Relaxed crystal structures

LiTa3S6 (P6322), relaxed in r2SCAN:
{"group": "P6_322", "cell": {"a": 5.789, "c": 13.066}, "sites": [["Ta", "2a", 0, 0, 0], ["Ta", "4f", "1/3", "2/3", 0.999], ["Li", "2c", "1/3", "2/3", 0.25], ["S", "12i", 0.3329, -0.0001, 0.3815]]}

PdTa4S8 (P63/mmc), relaxed in r2SCAN:
{"group": "P6_3/mmc", "cell": {"a": 6.688, "c": 12.432}, "sites": [["Pd", "2a", 0, 0, 0], ["Ta", "2b", 0, 0, 0.25], ["Ta", "6h", 0.4925, -0.015, 0.25], ["S", "4f", "1/3", "2/3", 0.1199], ["S", "12k", 0.8308, 0.6616, 0.1275]]}

AgTa4S8 (P63/mmc), relaxed in r2SCAN:
{"group": "P6_3/mmc", "cell": {"a": 6.705, "c": 13.33}, "sites": [["Ag", "2a", 0, 0, 0], ["Ta", "2b", 0, 0, 0.25], ["Ta", "6h", 0.4921, 0.9842, 0.25], ["S", "4f", "1/3", "2/3", 0.1287], ["S", "12k", 0.8299, 0.6598, 0.1359]]}

AgTiTa6S14 (P63/m), relaxed in r2SCAN:
{"group": "P6_3/m", "cell": {"a": 8.864, "c": 13.249}, "sites": [["Ag", "2b", 0, 0, 0], ["Ti", "2a", 0, 0, 0.25], ["Ta", "6h", 0.2886, 0.8566, 0.25], ["Ta", "6h", 0.7109, 0.1488, 0.25], ["S", "12i", 0.195, 0.2417, 0.1359], ["S", "12i", 0.4725, 0.094, 0.1318], ["S", "4f", "1/3", "2/3", 0.1321]]}

AgTa7S14 (P63/m), relaxed in r2SCAN:
{"group": "P6_3/m", "cell": {"a": 8.859, "c": 13.3}, "sites": [["Ag", "2b", 0, 0, 0], ["Ta", "2a", 0, 0, 0.25], ["Ta", "6h", 0.2898, 0.8612, 0.25], ["Ta", "6h", 0.7145, 0.1517, 0.25], ["S", "12i", 0.196, 0.2425, 0.1354], ["S", "12i", 0.4765, 0.0938, 0.1318], ["S", "4f", "1/3", "2/3", 0.134]]}

HgTa4S8 (P63/mmc), relaxed in r2SCAN:
{"group": "P6_3/mmc", "cell": {"a": 6.735, "c": 13.554}, "sites": [["Hg", "2a", 0, 0, 0], ["Ta", "2b", 0, 0, 0.25], ["Ta", "6h", 0.4916, 0.9832, 0.25], ["S", "4f", "1/3", "2/3", 0.1309], ["S", "12k", 0.8286, 0.6572, 0.1387]]}

AgTa4S8 (P63mc), relaxed in r2SCAN:
{"group": "P6_3mc", "cell": {"a": 6.706, "c": 14.306}, "sites": [["Ag", "2b", "1/3", "2/3", 0.466], ["Ta", "2b", "1/3", "2/3", 0.2386], ["Ta", "6c", 0.8379, 0.1621, 0.2379], ["S", "2b", "1/3", "2/3", 0.6326], ["S", "2b", "1/3", "2/3", 0.8425], ["S", "6c", 0.8322, 0.1678, 0.6297], ["S", "6c", 0.8359, 0.1641, 0.8474]]}

AgTa4S8 (P3m1), relaxed in r2SCAN:
{"group": "P3m1", "cell": {"a": 6.848, "c": 6.648}, "sites": [["Ag", "1a", 0, 0, 0.5], ["Ta", "1a", 0, 0, 0.0253], ["Ta", "3d", 0.4811, 0.5189, 0.0191], ["S", "1b", "1/3", "2/3", 0.2783], ["S", "3d", 0.8299, 0.1701, 0.2354], ["S", "1c", "2/3", "1/3", 0.8248], ["S", "3d", 0.1648, 0.8352, 0.7856]]}
